Relaxed structures from a DFT study of Cu at the coincidence interface of Ru(0001) with N-terminated WC-type TaN(0001)

They can include metastable forms and reference structures, such as a clean host or a free molecule. Learned potentials proposed many of the starting structures, and made any amorphous part.

A slab (CuN52Ru96Ta39), relaxed in r2SCAN with the first 42 atoms held:
188
Lattice="10.8172 0 0 -5.4086 9.368 0 0 0 33.39" pbc="T T F"
Ta 4.583 0.255 13.347
Ta -0.413 1.661 13.347
Ta 8.302 3.828 13.335
Ta 3.303 5.285 13.347
Ta 6.23 6.021 13.335
Ta -1.652 6.719 13.335
Ta 7.492 0.954 13.354
Ta 2.491 2.4 13.387
Ta 5.381 3.136 13.359
Ta 0.409 4.535 13.359
Ta 1.243 7.454 13.354
Ta 4.147 8.16 13.354
Ta -3.725 8.898 13.359
N -2.918 5.523 14.436
N 7.064 2.662 14.49
N -0.89 3.343 14.483
N 4.998 4.857 14.483
N -0.022 6.229 14.49
N 5.84 7.677 14.49
N -2.044 8.369 14.483
N 9.161 0.468 14.593
N 1.214 1.15 14.598
N 4.213 1.919 14.598
N 2.047 4.132 14.598
N 2.891 6.958 14.593
N 0.83 9.143 14.593
Ru 2.39 0.808 16.337
Ru 5.179 0.779 16.27
Ru 7.926 0.835 16.33
Ru -0.256 0.883 16.27
Ru 3.921 3.108 16.337
Ru 1.163 3.284 16.337
Ru 2.551 5.538 16.27
Ru 3.827 7.844 16.33
Ru 1.129 7.889 16.33
Ru 6.608 3.131 16.376
Ru -1.511 3.24 16.385
Ru 5.219 5.446 16.385
Ru -2.918 5.523 16.42
Ru -0.2 5.601 16.376
Ru -4.344 7.837 16.376
Ru -1.644 7.882 16.385
Cu 10.807 0.002 5.468
N 9.15 0.476 6.455
N 1.23 1.198 6.461
N 4.149 1.923 6.503
N 7.066 2.642 6.493
N -0.853 3.366 6.514
N 2.061 4.091 6.503
N 4.991 4.809 6.494
N -2.91 5.534 6.485
N -0.006 6.244 6.501
N 2.91 6.958 6.517
N 5.82 7.697 6.45
N -2.081 8.412 6.513
N 0.826 9.114 6.499
Ta 4.572 0.248 7.501
Ta 7.485 0.96 7.495
Ta 2.486 2.394 7.511
Ta 5.397 3.119 7.513
Ta 8.3 3.843 7.486
Ta 0.409 4.549 7.499
Ta 3.331 5.27 7.499
Ta 6.231 6.013 7.486
Ta -1.676 6.729 7.486
Ta 1.252 7.444 7.494
Ta -0.42 1.686 7.587
Ta 4.153 8.167 7.585
Ta -3.746 8.889 7.586
N 9.153 0.476 9.083
N 1.245 1.197 9.09
N 4.151 1.924 9.099
N 7.062 2.633 9.088
N -0.826 3.347 9.099
N 2.078 4.073 9.097
N 4.983 4.8 9.089
N -2.922 5.52 9.078
N 0 6.241 9.083
N 2.91 6.973 9.1
N 5.817 7.693 9.079
N -2.092 8.411 9.097
N 0.829 9.132 9.09
Ta 6.234 6.003 10.45
Ta 4.573 0.242 10.466
Ta 7.482 0.959 10.462
Ta -0.419 1.677 10.48
Ta 2.493 2.401 10.481
Ta 5.4 3.123 10.467
Ta 8.315 3.838 10.452
Ta 0.412 4.559 10.466
Ta 3.319 5.282 10.466
Ta -1.667 6.722 10.452
Ta 1.241 7.446 10.464
Ta 4.153 8.164 10.478
Ta -3.745 8.886 10.479
N -2.918 5.523 11.843
N 9.149 0.47 11.892
N 1.255 1.198 11.898
N 4.152 1.929 11.894
N 7.068 2.638 11.867
N -0.837 3.349 11.868
N 2.068 4.074 11.893
N 4.971 4.81 11.864
N -0.003 6.245 11.868
N 2.894 6.962 11.892
N 5.818 7.683 11.871
N -2.068 8.413 11.867
N 0.832 9.134 11.888
Ru 1.137 1.635 18.403
Ru 3.83 1.611 18.403
Ru 6.527 1.604 18.411
Ru 9.247 1.621 18.406
Ru -0.201 3.958 18.439
Ru 2.504 3.956 18.403
Ru 5.185 3.953 18.439
Ru 1.162 6.295 18.411
Ru 3.846 6.306 18.406
Ru -0.213 8.642 18.406
Ru 2.49 8.646 18.39
Ru -2.922 8.659 18.439
Ru 5.191 8.67 18.411
Ru 7.893 3.961 18.452
Ru -1.562 6.298 18.452
Ru 6.549 6.31 18.452
Ru -0.216 0.848 20.541
Ru 5.187 0.832 20.542
Ru 7.896 0.84 20.529
Ru 2.5 5.519 20.542
Ru 1.138 7.861 20.53
Ru 3.845 7.866 20.53
Ru 2.482 0.841 20.565
Ru -1.566 3.186 20.558
Ru 1.146 3.185 20.566
Ru 3.844 3.171 20.566
Ru 6.55 3.175 20.559
Ru -2.918 5.522 20.572
Ru -0.211 5.528 20.559
Ru 5.2 5.52 20.559
Ru -4.276 7.865 20.559
Ru -1.57 7.861 20.558
Ru 1.136 1.619 22.712
Ru 3.843 1.619 22.712
Ru 6.547 1.616 22.706
Ru 9.249 1.616 22.703
Ru -0.214 3.961 22.706
Ru 2.489 3.963 22.712
Ru 5.193 3.961 22.706
Ru 7.897 3.96 22.71
Ru -1.564 6.305 22.711
Ru 1.14 6.307 22.706
Ru 3.839 6.307 22.702
Ru 6.544 6.306 22.71
Ru -2.919 8.647 22.706
Ru -0.211 8.647 22.703
Ru 2.49 8.646 22.693
Ru 5.191 8.647 22.706
Ru -0.217 0.839 24.835
Ru 2.488 0.839 24.841
Ru 5.193 0.838 24.835
Ru 7.897 0.837 24.835
Ru -1.567 3.18 24.838
Ru 1.136 3.181 24.84
Ru 3.84 3.18 24.84
Ru 6.543 3.18 24.839
Ru -2.921 5.523 24.841
Ru -0.214 5.523 24.839
Ru 2.488 5.524 24.835
Ru 5.191 5.522 24.838
Ru -4.274 7.866 24.839
Ru -1.568 7.867 24.838
Ru 1.137 7.866 24.835
Ru 3.839 7.865 24.835
Ru 1.138 1.621 26.887
Ru 3.84 1.621 26.887
Ru 6.548 1.618 26.884
Ru 9.25 1.619 26.884
Ru -0.214 3.963 26.884
Ru 2.489 3.961 26.887
Ru 5.193 3.96 26.883
Ru 7.898 3.96 26.881
Ru -1.566 6.306 26.882
Ru 1.138 6.307 26.884
Ru 3.841 6.304 26.884
Ru 6.544 6.304 26.882
Ru -2.921 8.648 26.884
Ru -0.214 8.646 26.884
Ru 2.489 8.646 26.882
Ru 5.191 8.645 26.884

A slab (CuN52Ru95Ta39), relaxed in r2SCAN with the first 42 atoms held:
187
Lattice="10.8172 0 0 -5.4086 9.368 0 0 0 33.39" pbc="T T F"
Ta 4.583 0.255 13.347
Ta -0.413 1.661 13.347
Ta 8.302 3.828 13.335
Ta 3.303 5.285 13.347
Ta 6.23 6.021 13.335
Ta -1.652 6.719 13.335
Ta 7.492 0.954 13.354
Ta 2.491 2.4 13.387
Ta 5.381 3.136 13.359
Ta 0.409 4.535 13.359
Ta 1.243 7.454 13.354
Ta 4.147 8.16 13.354
Ta -3.725 8.898 13.359
N -2.918 5.523 14.436
N 7.064 2.662 14.49
N -0.89 3.343 14.483
N 4.998 4.857 14.483
N -0.022 6.229 14.49
N 5.84 7.677 14.49
N -2.044 8.369 14.483
N 9.161 0.468 14.593
N 1.214 1.15 14.598
N 4.213 1.919 14.598
N 2.047 4.132 14.598
N 2.891 6.958 14.593
N 0.83 9.143 14.593
Ru 2.39 0.808 16.337
Ru 5.179 0.779 16.27
Ru 7.926 0.835 16.33
Ru -0.256 0.883 16.27
Ru 3.921 3.108 16.337
Ru 1.163 3.284 16.337
Ru 2.551 5.538 16.27
Ru 3.827 7.844 16.33
Ru 1.129 7.889 16.33
Ru 6.608 3.131 16.376
Ru -1.511 3.24 16.385
Ru 5.219 5.446 16.385
Ru -2.918 5.523 16.42
Ru -0.2 5.601 16.376
Ru -4.344 7.837 16.376
Ru -1.644 7.882 16.385
N 9.145 0.488 6.511
N 1.24 1.208 6.515
N 4.154 1.928 6.516
N 7.065 2.648 6.507
N -0.841 3.37 6.507
N 2.074 4.09 6.516
N 4.987 4.812 6.508
N -2.919 5.531 6.499
N -0.006 6.25 6.507
N 2.907 6.973 6.511
N 5.818 7.695 6.507
N -2.087 8.411 6.507
N 0.824 9.133 6.511
Ta 4.567 0.24 7.512
Ta 7.479 0.961 7.509
Ta -0.422 1.685 7.512
Ta 2.489 2.402 7.523
Ta 5.399 3.123 7.512
Ta 8.312 3.844 7.502
Ta 0.411 4.561 7.512
Ta 3.324 5.283 7.512
Ta 6.235 6.007 7.502
Ta -1.67 6.725 7.502
Ta 1.243 7.444 7.509
Ta 4.155 8.17 7.509
Ta -3.749 8.891 7.512
N 9.148 0.476 9.092
N 1.248 1.2 9.1
N 4.151 1.922 9.1
N 7.063 2.636 9.089
N -0.834 3.356 9.09
N 2.074 4.076 9.1
N 4.981 4.8 9.09
N -2.918 5.522 9.082
N -0.001 6.241 9.089
N 2.905 6.964 9.092
N 5.819 7.689 9.089
N -2.083 8.41 9.09
N 0.828 9.126 9.092
Ta 4.573 0.242 10.469
Ta 7.484 0.958 10.468
Ta -0.419 1.676 10.469
Ta 2.491 2.4 10.486
Ta 5.4 3.122 10.469
Ta 8.315 3.838 10.456
Ta 0.411 4.558 10.469
Ta 3.319 5.282 10.469
Ta 6.233 6.005 10.456
Ta -1.667 6.724 10.456
Ta 1.243 7.445 10.468
Ta 4.155 8.164 10.468
Ta -3.746 8.887 10.469
N -2.918 5.523 11.846
N 9.152 0.469 11.89
N 1.253 1.196 11.896
N 4.152 1.929 11.896
N 7.067 2.638 11.869
N -0.836 3.344 11.866
N 2.067 4.074 11.896
N 4.972 4.809 11.866
N -0.003 6.244 11.869
N 2.897 6.965 11.89
N 5.817 7.686 11.869
N -2.072 8.415 11.866
N 0.832 9.134 11.89
Ru 1.137 1.635 18.41
Ru 3.83 1.613 18.406
Ru 6.527 1.605 18.417
Ru 9.246 1.62 18.407
Ru -0.201 3.957 18.439
Ru 2.506 3.954 18.405
Ru 5.183 3.954 18.441
Ru 1.162 6.295 18.411
Ru 3.846 6.308 18.411
Ru -0.213 8.642 18.405
Ru 2.491 8.646 18.391
Ru -2.922 8.66 18.438
Ru 5.19 8.671 18.412
Ru 7.892 3.96 18.451
Ru -1.562 6.298 18.452
Ru 6.548 6.31 18.451
Ru -0.215 0.85 20.544
Ru 5.186 0.828 20.542
Ru 7.895 0.84 20.532
Ru 2.497 5.519 20.542
Ru 1.138 7.861 20.529
Ru 3.845 7.866 20.532
Ru 2.483 0.838 20.565
Ru -1.567 3.186 20.557
Ru 1.144 3.189 20.565
Ru 3.844 3.17 20.582
Ru 6.552 3.178 20.558
Ru -2.919 5.523 20.571
Ru -0.211 5.527 20.558
Ru 5.203 5.521 20.558
Ru -4.277 7.865 20.558
Ru -1.57 7.861 20.557
Ru 1.136 1.62 22.713
Ru 3.84 1.623 22.684
Ru 6.545 1.619 22.708
Ru 9.248 1.617 22.701
Ru -0.217 3.963 22.707
Ru 2.494 3.96 22.683
Ru 5.189 3.961 22.677
Ru 7.898 3.961 22.711
Ru -1.565 6.305 22.713
Ru 1.137 6.309 22.706
Ru 3.838 6.306 22.704
Ru 6.545 6.307 22.712
Ru -2.92 8.646 22.706
Ru -0.211 8.644 22.704
Ru 2.489 8.646 22.69
Ru 5.19 8.648 22.703
Ru -0.218 0.84 24.834
Ru 2.487 0.841 24.84
Ru 5.192 0.84 24.835
Ru 7.896 0.838 24.834
Ru -1.568 3.182 24.843
Ru 1.136 3.181 24.839
Cu 3.84 3.182 24.805
Ru 6.543 3.181 24.839
Ru -2.922 5.524 24.848
Ru -0.216 5.524 24.845
Ru 2.487 5.525 24.834
Ru 5.189 5.523 24.838
Ru -4.274 7.867 24.845
Ru -1.569 7.868 24.845
Ru 1.136 7.867 24.84
Ru 3.838 7.866 24.834
Ru 1.129 1.617 26.866
Ru 3.839 1.607 26.895
Ru 6.553 1.616 26.862
Ru 9.249 1.598 26.889
Ru -0.192 3.969 26.888
Ru 2.474 3.969 26.894
Ru 5.209 3.971 26.892
Ru 7.877 3.968 26.887
Ru -1.566 6.306 26.887
Ru 1.142 6.288 26.888
Ru 3.838 6.315 26.863
Ru 6.538 6.284 26.887
Ru -2.905 8.664 26.889
Ru -0.231 8.662 26.889
Ru 2.507 8.657 26.887
Ru 5.17 8.658 26.889
